Relaxed structures from a DFT study of these cases:
- TiBr4 adsorbed on amorphous SiO2 with 4.1 OH per nm²
- the reaction O-H* + TiBr4 → O-TiBr3* + HBr on amorphous SiO2 with 4.1 OH per nm²

They can include metastable forms and reference structures, such as a clean host or a free molecule. Learned potentials proposed many of the starting structures, and made any amorphous part.

A slab (Br4H12O60Si29Ti), relaxed in r2SCAN+rVV10 with the first 34 atoms held:
106
Lattice="12.0481 0 0 -0.1842 12.0409 0 0 0 30" pbc="T T F"
H 6.495 8.504 6
H 1.397 2.37 6.221
H 5.891 4.253 6.189
H 11.44 11.547 6.236
O 0.269 11.59 6.618
O 0.771 2.226 6.933
O 8.161 3.645 7.092
H 10.634 4.226 7.212
Si 6.606 3.958 7.436
Si 6.571 8.685 7.449
Si 0.771 0.764 7.654
O 7.192 10.182 7.744
H 2.94 4.14 7.884
Si 9.444 3.98 8.027
O 5.941 2.668 8.148
O 7.549 7.546 8.092
O 5.076 8.57 8.086
O 2.237 0.405 8.21
O 6.488 5.182 8.481
O 9.145 0.083 8.704
O 11.695 0.874 8.784
O 9.067 5.368 8.81
O 3.884 10.753 8.875
O 9.703 2.679 8.951
Si 7.654 6.183 8.968
Si 7.948 10.878 9
Si 3.326 0.06 9.346
Si 10.2 1.178 9.301
Si 4.285 9.267 9.312
O 8.806 9.659 9.647
O 2.968 8.441 9.835
O 6.863 11.426 10.101
O 5.329 9.28 10.562
O 2.308 11.819 10.685
Si 3.012 4.293 9.331
O 2.998 5.888 9.471
O 4.471 1.166 9.661
Si 5.366 2.517 9.671
O 4.384 3.749 9.988
O 1.805 3.581 10.149
O 7.319 6.417 10.536
Si 2.844 7.024 10.577
O 6.529 2.631 10.812
O 10.358 1.092 10.901
Si 9.196 9.469 11.214
O 1.4 6.806 11.287
O 10.687 9.985 11.485
O 11.734 3.271 11.559
O 4.13 7.032 11.58
Si 1.301 3.309 11.667
O 8.997 7.957 11.714
Si 7.111 11.491 11.704
O 9.053 3.181 11.77
Si 10.458 2.356 11.917
Si 4.958 8.404 11.912
O 7.978 0.862 12.012
Si 7.621 2.433 12.001
Si 7.651 7.082 11.966
Si 2.012 0.286 12.139
O 8.182 10.361 12.104
O 1.958 1.919 12.22
O 0.331 11.792 12.354
O 6.404 7.999 12.49
O 1.691 4.581 12.627
Si 1.172 6.124 12.747
O 5.872 11.341 12.734
Si 11.449 10.561 12.786
O 3.97 9.264 12.852
O 7.924 6.05 13.174
O 0.282 9.311 13.309
O 2.758 11.625 13.27
O 10.723 1.812 13.408
O 11.709 6.145 13.356
O 7.164 2.741 13.522
O 1.966 7.158 13.732
O 10.397 11.185 13.874
Si 3.369 10.283 13.959
Si 1.182 8.457 14.358
Si 5.95 11.292 14.387
Si 10.315 0.66 14.457
Br 4.752 4.861 14.484
H 8.007 10.426 14.524
Si 8.224 6.477 14.73
O 9.685 7.21 14.734
O 8.746 0.854 14.771
Si 11.179 6.632 14.835
Si 7.426 1.826 14.866
O 2.287 9.5 14.888
O 7.12 10.264 14.868
O 4.567 10.693 14.941
O 6.231 0.742 14.969
H 7.017 8.358 15.132
O 7.098 7.42 15.368
O 0.121 7.805 15.4
O 8.347 5.136 15.646
O 11.245 0.915 15.756
Br 1.657 3.176 15.869
H 9.258 4.974 15.946
O 11.089 5.373 15.863
H 7.626 3.689 16.039
H 11.842 4.778 15.978
O 7.45 2.735 16.173
Ti 3.509 4.522 16.405
H 11.171 0.331 16.512
Br 2.777 6.557 17.243
Br 4.758 3.441 18.013

A slab (Br4H12O60Si29Ti), relaxed in r2SCAN+rVV10 with the first 34 atoms held:
106
Lattice="12.0481 0 0 -0.1842 12.0409 0 0 0 30" pbc="T T F"
H 6.495 8.504 6
H 1.397 2.37 6.221
H 5.891 4.253 6.189
H 11.44 11.547 6.236
O 0.269 11.59 6.618
O 0.771 2.226 6.933
O 8.161 3.645 7.092
H 10.634 4.226 7.212
Si 6.606 3.958 7.436
Si 6.571 8.685 7.449
Si 0.771 0.764 7.654
O 7.192 10.182 7.744
H 2.94 4.14 7.884
Si 9.444 3.98 8.027
O 5.941 2.668 8.148
O 7.549 7.546 8.092
O 5.076 8.57 8.086
O 2.237 0.405 8.21
O 6.488 5.182 8.481
O 9.145 0.083 8.704
O 11.695 0.874 8.784
O 9.067 5.368 8.81
O 3.884 10.753 8.875
O 9.703 2.679 8.951
Si 7.654 6.183 8.968
Si 7.948 10.878 9
Si 3.326 0.06 9.346
Si 10.2 1.178 9.301
Si 4.285 9.267 9.312
O 8.806 9.659 9.647
O 2.968 8.441 9.835
O 6.863 11.426 10.101
O 5.329 9.28 10.562
O 2.308 11.819 10.685
Si 3.01 4.292 9.332
O 2.998 5.887 9.471
O 4.472 1.165 9.662
Si 5.365 2.517 9.67
O 4.381 3.747 9.991
O 1.802 3.582 10.15
O 7.319 6.417 10.536
Si 2.845 7.024 10.577
O 6.534 2.631 10.805
O 10.354 1.088 10.901
Si 9.199 9.47 11.213
O 1.4 6.808 11.287
O 10.692 9.981 11.479
O 11.734 3.26 11.57
O 4.129 7.032 11.582
Si 1.301 3.308 11.669
O 8.997 7.957 11.715
Si 7.111 11.49 11.705
O 9.055 3.177 11.777
Si 10.456 2.344 11.926
Si 4.957 8.405 11.913
O 7.972 0.863 12.018
Si 7.619 2.434 11.999
Si 7.65 7.083 11.965
Si 2.014 0.286 12.14
O 8.186 10.363 12.103
O 1.965 1.92 12.221
O 0.334 11.794 12.351
O 6.404 8.001 12.489
O 1.688 4.582 12.628
Si 1.169 6.127 12.746
O 5.873 11.336 12.735
Si 11.453 10.559 12.78
O 3.969 9.264 12.852
O 7.92 6.052 13.175
O 11.704 6.149 13.35
O 0.288 9.311 13.303
O 2.759 11.625 13.271
O 10.715 1.795 13.417
O 7.151 2.751 13.516
O 1.964 7.157 13.734
O 10.399 11.181 13.862
Si 3.369 10.282 13.961
Si 1.182 8.459 14.359
Si 5.948 11.295 14.389
Si 10.301 0.636 14.467
Br 4.724 4.86 14.51
H 8.015 10.444 14.568
Si 8.217 6.486 14.728
O 9.681 7.214 14.732
O 8.737 0.873 14.775
Si 11.174 6.639 14.829
Si 7.413 1.836 14.859
O 2.291 9.495 14.89
O 7.118 10.273 14.879
O 4.568 10.693 14.942
O 6.22 0.751 14.963
H 7.018 8.371 15.136
O 7.09 7.43 15.362
O 0.119 7.806 15.397
O 8.338 5.148 15.649
O 11.198 0.718 15.809
Br 1.609 3.117 15.805
O 11.09 5.373 15.854
H 7.611 3.704 16.029
H 11.864 4.806 15.972
H 9.249 4.991 15.952
O 7.449 2.747 16.167
Ti 3.457 4.456 16.398
H 10.957 1.352 16.487
Br 2.697 6.46 17.279
Br 4.696 3.335 17.985

A slab (Br4H12O60Si29Ti), relaxed in r2SCAN+rVV10 with the first 34 atoms held:
106
Lattice="12.0481 0 0 -0.1842 12.0409 0 0 0 30" pbc="T T F"
H 6.495 8.504 6
H 1.397 2.37 6.221
H 5.891 4.253 6.189
H 11.44 11.547 6.236
O 0.269 11.59 6.618
O 0.771 2.226 6.933
O 8.161 3.645 7.092
H 10.634 4.226 7.212
Si 6.606 3.958 7.436
Si 6.571 8.685 7.449
Si 0.771 0.764 7.654
O 7.192 10.182 7.744
H 2.94 4.14 7.884
Si 9.444 3.98 8.027
O 5.941 2.668 8.148
O 7.549 7.546 8.092
O 5.076 8.57 8.086
O 2.237 0.405 8.21
O 6.488 5.182 8.481
O 9.145 0.083 8.704
O 11.695 0.874 8.784
O 9.067 5.368 8.81
O 3.884 10.753 8.875
O 9.703 2.679 8.951
Si 7.654 6.183 8.968
Si 7.948 10.878 9
Si 3.326 0.06 9.346
Si 10.2 1.178 9.301
Si 4.285 9.267 9.312
O 8.806 9.659 9.647
O 2.968 8.441 9.835
O 6.863 11.426 10.101
O 5.329 9.28 10.562
O 2.308 11.819 10.685
Si 3.009 4.296 9.332
O 3.006 5.892 9.461
O 4.473 1.164 9.661
Si 5.364 2.518 9.67
O 4.381 3.748 9.987
O 1.803 3.595 10.161
O 7.314 6.425 10.532
Si 2.852 7.021 10.575
O 6.525 2.634 10.816
O 10.337 1.081 10.903
Si 9.204 9.471 11.213
O 1.411 6.789 11.286
O 10.696 9.979 11.485
O 11.731 3.252 11.564
O 4.138 7.029 11.575
Si 1.299 3.306 11.677
O 8.996 7.96 11.717
Si 7.106 11.482 11.704
O 9.05 3.171 11.765
Si 10.452 2.341 11.924
Si 4.958 8.405 11.913
Si 7.612 2.445 12.007
Si 7.647 7.086 11.961
Si 2.013 0.281 12.143
O 7.929 0.865 12.065
O 8.199 10.374 12.1
O 1.96 1.914 12.222
O 0.334 11.786 12.362
O 6.406 8.004 12.494
O 1.681 4.571 12.652
O 5.861 11.275 12.714
Si 1.174 6.122 12.751
Si 11.44 10.563 12.795
O 3.957 9.252 12.851
O 7.92 6.032 13.149
O 11.705 6.156 13.342
O 0.256 9.309 13.336
O 2.763 11.619 13.269
O 10.701 1.799 13.414
O 7.174 2.795 13.535
O 1.962 7.161 13.733
O 10.376 11.199 13.861
Si 3.364 10.274 13.961
Si 1.175 8.455 14.368
Si 5.948 11.262 14.365
Si 10.319 0.654 14.492
H 8.025 10.428 14.563
Si 8.23 6.422 14.708
O 9.684 7.158 14.736
O 8.758 0.925 14.842
Si 7.403 1.819 14.831
Si 11.19 6.618 14.834
O 6.213 0.746 14.866
O 2.284 9.495 14.891
O 7.128 10.268 14.879
O 4.571 10.677 14.939
H 7.018 8.277 15.179
O 7.098 7.333 15.378
O 0.134 7.777 15.417
O 8.361 5.033 15.562
O 11.244 0.731 15.803
O 11.124 5.343 15.842
H 7.578 3.723 15.939
H 9.234 4.9 15.974
O 7.333 2.773 16.155
H 11.899 5.015 16.301
H 10.974 1.329 16.511
Br 9.858 3.022 17.95
Br 6.812 0.32 18.051
Ti 7.528 2.529 18.395
Br 5.971 4.295 18.4
Br 7.812 2.395 20.721

A slab (Br4H12O60Si29Ti), relaxed in r2SCAN+rVV10 with the first 34 atoms held:
106
Lattice="12.0481 0 0 -0.1842 12.0409 0 0 0 30" pbc="T T F"
H 6.495 8.504 6
H 1.397 2.37 6.221
H 5.891 4.253 6.189
H 11.44 11.547 6.236
O 0.269 11.59 6.618
O 0.771 2.226 6.933
O 8.161 3.645 7.092
H 10.634 4.226 7.212
Si 6.606 3.958 7.436
Si 6.571 8.685 7.449
Si 0.771 0.764 7.654
O 7.192 10.182 7.744
H 2.94 4.14 7.884
Si 9.444 3.98 8.027
O 5.941 2.668 8.148
O 7.549 7.546 8.092
O 5.076 8.57 8.086
O 2.237 0.405 8.21
O 6.488 5.182 8.481
O 9.145 0.083 8.704
O 11.695 0.874 8.784
O 9.067 5.368 8.81
O 3.884 10.753 8.875
O 9.703 2.679 8.951
Si 7.654 6.183 8.968
Si 7.948 10.878 9
Si 3.326 0.06 9.346
Si 10.2 1.178 9.301
Si 4.285 9.267 9.312
O 8.806 9.659 9.647
O 2.968 8.441 9.835
O 6.863 11.426 10.101
O 5.329 9.28 10.562
O 2.308 11.819 10.685
Si 3.009 4.296 9.331
O 3.006 5.892 9.462
O 4.473 1.165 9.662
Si 5.363 2.518 9.67
O 4.381 3.748 9.987
O 1.804 3.594 10.161
O 7.313 6.425 10.531
Si 2.851 7.021 10.575
O 6.524 2.635 10.816
O 10.337 1.08 10.903
Si 9.204 9.471 11.212
O 1.411 6.791 11.288
O 10.697 9.979 11.486
O 11.731 3.252 11.56
O 4.138 7.029 11.576
Si 1.298 3.306 11.676
O 8.995 7.96 11.716
Si 7.106 11.482 11.704
O 9.05 3.172 11.764
Si 10.452 2.342 11.923
Si 4.958 8.405 11.913
Si 7.613 2.446 12.006
Si 7.647 7.086 11.96
Si 2.013 0.281 12.142
O 7.928 0.865 12.066
O 8.199 10.374 12.099
O 1.959 1.915 12.221
O 0.334 11.786 12.361
O 6.405 8.004 12.494
O 1.68 4.571 12.651
O 5.862 11.275 12.715
Si 1.173 6.122 12.751
Si 11.439 10.564 12.796
O 3.958 9.253 12.852
O 7.92 6.032 13.149
O 11.703 6.159 13.342
O 0.255 9.311 13.34
O 2.763 11.619 13.269
O 10.701 1.802 13.413
O 7.176 2.796 13.535
O 1.962 7.162 13.733
O 10.376 11.201 13.862
Si 3.365 10.275 13.961
Si 1.176 8.456 14.369
Si 5.949 11.263 14.366
Si 10.322 0.657 14.491
H 8.028 10.44 14.587
Si 8.233 6.423 14.706
O 9.686 7.159 14.731
O 8.761 0.928 14.843
Si 7.405 1.821 14.83
Si 11.194 6.62 14.835
O 6.215 0.748 14.866
O 2.286 9.496 14.892
O 7.127 10.269 14.883
O 4.571 10.678 14.939
H 7.019 8.278 15.175
O 7.103 7.335 15.378
O 0.136 7.78 15.42
O 8.366 5.035 15.561
O 11.249 0.731 15.801
O 11.14 5.341 15.84
H 7.579 3.725 15.939
H 9.236 4.904 15.977
O 7.333 2.776 16.155
H 11.878 5.12 16.41
H 10.986 1.337 16.506
Br 9.858 3.024 17.946
Br 6.809 0.322 18.05
Ti 7.527 2.53 18.393
Br 5.97 4.295 18.404
Br 7.817 2.394 20.719

A slab (Br4H12O60Si29Ti), relaxed in r2SCAN+rVV10 with the first 34 atoms held:
106
Lattice="12.0481 0 0 -0.1842 12.0409 0 0 0 30" pbc="T T F"
H 6.495 8.504 6
H 1.397 2.37 6.221
H 5.891 4.253 6.189
H 11.44 11.547 6.236
O 0.269 11.59 6.618
O 0.771 2.226 6.933
O 8.161 3.645 7.092
H 10.634 4.226 7.212
Si 6.606 3.958 7.436
Si 6.571 8.685 7.449
Si 0.771 0.764 7.654
O 7.192 10.182 7.744
H 2.94 4.14 7.884
Si 9.444 3.98 8.027
O 5.941 2.668 8.148
O 7.549 7.546 8.092
O 5.076 8.57 8.086
O 2.237 0.405 8.21
O 6.488 5.182 8.481
O 9.145 0.083 8.704
O 11.695 0.874 8.784
O 9.067 5.368 8.81
O 3.884 10.753 8.875
O 9.703 2.679 8.951
Si 7.654 6.183 8.968
Si 7.948 10.878 9
Si 3.326 0.06 9.346
Si 10.2 1.178 9.301
Si 4.285 9.267 9.312
O 8.806 9.659 9.647
O 2.968 8.441 9.835
O 6.863 11.426 10.101
O 5.329 9.28 10.562
O 2.308 11.819 10.685
Si 3.008 4.292 9.332
O 2.994 5.887 9.473
O 4.472 1.165 9.661
Si 5.365 2.518 9.67
O 4.38 3.748 9.989
O 1.8 3.58 10.149
O 7.318 6.417 10.536
Si 2.843 7.024 10.578
O 6.528 2.636 10.812
O 10.355 1.087 10.901
Si 9.199 9.469 11.213
O 1.399 6.81 11.289
O 10.693 9.979 11.479
O 11.733 3.26 11.572
O 4.129 7.032 11.581
Si 1.3 3.307 11.669
O 8.997 7.957 11.714
Si 7.112 11.49 11.705
O 9.055 3.177 11.776
Si 10.456 2.343 11.927
Si 4.957 8.405 11.913
O 7.972 0.864 12.015
Si 7.619 2.435 12
Si 7.65 7.083 11.965
Si 2.014 0.286 12.14
O 8.187 10.363 12.103
O 1.964 1.92 12.222
O 0.334 11.792 12.349
O 6.404 8.001 12.489
O 1.688 4.583 12.625
Si 1.169 6.126 12.747
O 5.875 11.338 12.738
Si 11.456 10.556 12.778
O 3.97 9.265 12.853
O 7.92 6.052 13.175
O 0.291 9.308 13.3
O 2.758 11.625 13.271
O 10.713 1.793 13.417
O 11.705 6.148 13.352
O 7.156 2.748 13.519
O 1.965 7.154 13.736
O 10.403 11.178 13.862
Si 3.368 10.282 13.961
Si 1.183 8.457 14.359
Si 5.947 11.297 14.391
Si 10.302 0.631 14.467
Br 4.72 4.805 14.475
H 8.014 10.451 14.585
Si 8.216 6.488 14.728
O 9.681 7.214 14.733
O 8.735 0.861 14.772
Si 11.174 6.639 14.83
Si 7.417 1.833 14.86
O 2.291 9.495 14.89
O 7.115 10.273 14.883
O 4.566 10.695 14.942
O 6.22 0.752 14.966
H 7.018 8.374 15.134
O 7.089 7.433 15.36
O 0.119 7.806 15.398
O 8.336 5.15 15.651
O 11.195 0.72 15.811
Br 1.591 3.103 15.789
O 11.089 5.374 15.856
H 7.619 3.701 16.028
H 11.859 4.801 15.968
H 9.247 4.993 15.953
O 7.466 2.743 16.168
Ti 3.455 4.423 16.37
H 10.925 1.322 16.505
Br 2.717 6.437 17.251
Br 4.686 3.297 17.959

A slab (Br3H11O60Si29Ti), relaxed in r2SCAN+rVV10 with the first 34 atoms held:
104
Lattice="12.0481 0 0 -0.1842 12.0409 0 0 0 30" pbc="T T F"
H 6.495 8.504 6
H 1.397 2.37 6.221
H 5.891 4.253 6.189
H 11.44 11.547 6.236
O 0.269 11.59 6.618
O 0.771 2.226 6.933
O 8.161 3.645 7.092
H 10.634 4.226 7.212
Si 6.606 3.958 7.436
Si 6.571 8.685 7.449
Si 0.771 0.764 7.654
O 7.192 10.182 7.744
H 2.94 4.14 7.884
Si 9.444 3.98 8.027
O 5.941 2.668 8.148
O 7.549 7.546 8.092
O 5.076 8.57 8.086
O 2.237 0.405 8.21
O 6.488 5.182 8.481
O 9.145 0.083 8.704
O 11.695 0.874 8.784
O 9.067 5.368 8.81
O 3.884 10.753 8.875
O 9.703 2.679 8.951
Si 7.654 6.183 8.968
Si 7.948 10.878 9
Si 3.326 0.06 9.346
Si 10.2 1.178 9.301
Si 4.285 9.267 9.312
O 8.806 9.659 9.647
O 2.968 8.441 9.835
O 6.863 11.426 10.101
O 5.329 9.28 10.562
O 2.308 11.819 10.685
Si 3.019 4.299 9.329
O 3.021 5.894 9.453
O 4.471 1.164 9.659
Si 5.361 2.514 9.665
O 4.389 3.75 9.989
O 1.815 3.593 10.154
O 7.313 6.427 10.529
Si 2.851 7.018 10.571
O 6.528 2.606 10.804
O 10.336 1.093 10.904
Si 9.2 9.47 11.215
O 1.407 6.777 11.268
O 11.734 3.275 11.528
O 10.675 10.011 11.516
O 4.137 7.026 11.573
Si 1.303 3.316 11.669
O 8.999 7.958 11.713
Si 7.102 11.48 11.702
O 9.036 3.179 11.75
Si 10.454 2.374 11.901
Si 4.961 8.398 11.912
Si 7.612 2.434 11.994
Si 7.655 7.077 11.962
Si 2.006 0.282 12.143
O 7.939 0.853 12.089
O 8.178 10.357 12.104
O 1.951 1.917 12.217
O 0.324 11.8 12.382
O 6.408 7.99 12.498
O 1.692 4.576 12.642
Si 1.168 6.126 12.744
O 5.85 11.273 12.701
Si 11.406 10.6 12.834
O 3.968 9.25 12.855
O 7.944 6.011 13.131
O 11.708 6.151 13.337
O 2.76 11.615 13.265
O 10.707 1.863 13.4
O 0.197 9.347 13.404
O 7.14 2.787 13.511
O 1.952 7.196 13.698
O 10.326 11.273 13.876
Si 3.355 10.266 13.959
Si 5.956 11.21 14.346
Si 1.147 8.454 14.381
H 7.982 10.254 14.373
Si 10.336 0.741 14.497
Si 8.279 6.334 14.704
O 9.701 7.121 14.744
Si 7.38 1.848 14.824
O 7.135 10.205 14.833
O 6.284 0.677 14.883
Si 11.21 6.554 14.863
O 2.272 9.494 14.888
O 4.567 10.674 14.937
O 8.818 1.121 14.953
H 6.985 8.117 15.213
Br 3.787 3.308 15.42
O 7.112 7.181 15.417
O 0.141 7.74 15.428
O 8.561 4.954 15.505
O 11.344 0.79 15.754
H 7.862 4.347 15.788
O 11.294 5.275 15.843
H 10.423 4.878 15.995
O 7.04 2.801 16.112
H 11.464 1.615 16.228
Ti 5.481 3.056 16.999
Br 5.723 5.016 18.212
Br 5.044 1.244 18.387

A slab (Br4H12O60Si29Ti), relaxed in r2SCAN+rVV10 with the first 34 atoms held:
106
Lattice="12.0481 0 0 -0.1842 12.0409 0 0 0 30" pbc="T T F"
H 6.495 8.504 6
H 1.397 2.37 6.221
H 5.891 4.253 6.189
H 11.44 11.547 6.236
O 0.269 11.59 6.618
O 0.771 2.226 6.933
O 8.161 3.645 7.092
H 10.634 4.226 7.212
Si 6.606 3.958 7.436
Si 6.571 8.685 7.449
Si 0.771 0.764 7.654
O 7.192 10.182 7.744
H 2.94 4.14 7.884
Si 9.444 3.98 8.027
O 5.941 2.668 8.148
O 7.549 7.546 8.092
O 5.076 8.57 8.086
O 2.237 0.405 8.21
O 6.488 5.182 8.481
O 9.145 0.083 8.704
O 11.695 0.874 8.784
O 9.067 5.368 8.81
O 3.884 10.753 8.875
O 9.703 2.679 8.951
Si 7.654 6.183 8.968
Si 7.948 10.878 9
Si 3.326 0.06 9.346
Si 10.2 1.178 9.301
Si 4.285 9.267 9.312
O 8.806 9.659 9.647
O 2.968 8.441 9.835
O 6.863 11.426 10.101
O 5.329 9.28 10.562
O 2.308 11.819 10.685
Si 3.009 4.293 9.332
O 2.986 5.887 9.477
O 4.472 1.165 9.661
Si 5.363 2.518 9.669
O 4.385 3.753 9.987
O 1.807 3.565 10.143
O 7.312 6.421 10.531
Si 2.836 7.024 10.585
O 6.528 2.623 10.815
O 10.345 1.09 10.903
Si 9.206 9.468 11.21
O 1.398 6.796 11.305
O 10.698 9.977 11.486
O 11.737 3.269 11.557
O 4.129 7.033 11.58
Si 1.307 3.305 11.666
O 8.998 7.957 11.708
Si 7.113 11.486 11.703
O 9.051 3.177 11.767
Si 10.461 2.355 11.919
Si 4.958 8.403 11.913
Si 7.619 2.44 12.002
Si 7.65 7.084 11.958
Si 2.016 0.28 12.145
O 7.953 0.862 12.067
O 8.193 10.365 12.099
O 1.956 1.911 12.22
O 0.341 11.777 12.374
O 6.407 8 12.49
O 1.72 4.573 12.617
O 5.87 11.305 12.722
Si 1.196 6.112 12.775
Si 11.434 10.562 12.802
O 3.975 9.262 12.857
O 7.936 6.038 13.148
O 2.779 11.627 13.267
O 10.715 1.816 13.408
O 11.743 6.093 13.415
O 0.237 9.31 13.364
O 7.165 2.779 13.529
O 1.979 7.19 13.72
O 10.347 11.209 13.84
Si 3.378 10.284 13.963
Si 1.187 8.464 14.376
Si 5.97 11.256 14.369
Si 10.353 0.666 14.486
H 8.027 10.359 14.457
Si 8.263 6.445 14.701
O 9.712 7.204 14.699
Si 7.428 1.834 14.835
O 6.277 0.717 14.931
O 8.813 0.99 14.898
Si 11.204 6.633 14.866
O 2.291 9.513 14.891
O 7.154 10.25 14.853
O 4.587 10.686 14.942
H 7.032 8.293 15.169
O 7.128 7.352 15.375
O 0.162 7.775 15.436
O 8.553 5.118 15.578
O 11.341 0.68 15.751
H 7.941 4.376 15.766
Br 1.994 4.56 16.006
H 10.167 5.078 16.012
O 11.112 5.397 15.967
O 7.302 2.871 16.086
H 11.258 1.385 16.406
H 7.553 2.562 16.961
Ti 0.28 4.636 17.638
Br 10.407 3.136 17.827
Br 0.037 6.694 18.708
Br 1.492 3.493 19.299
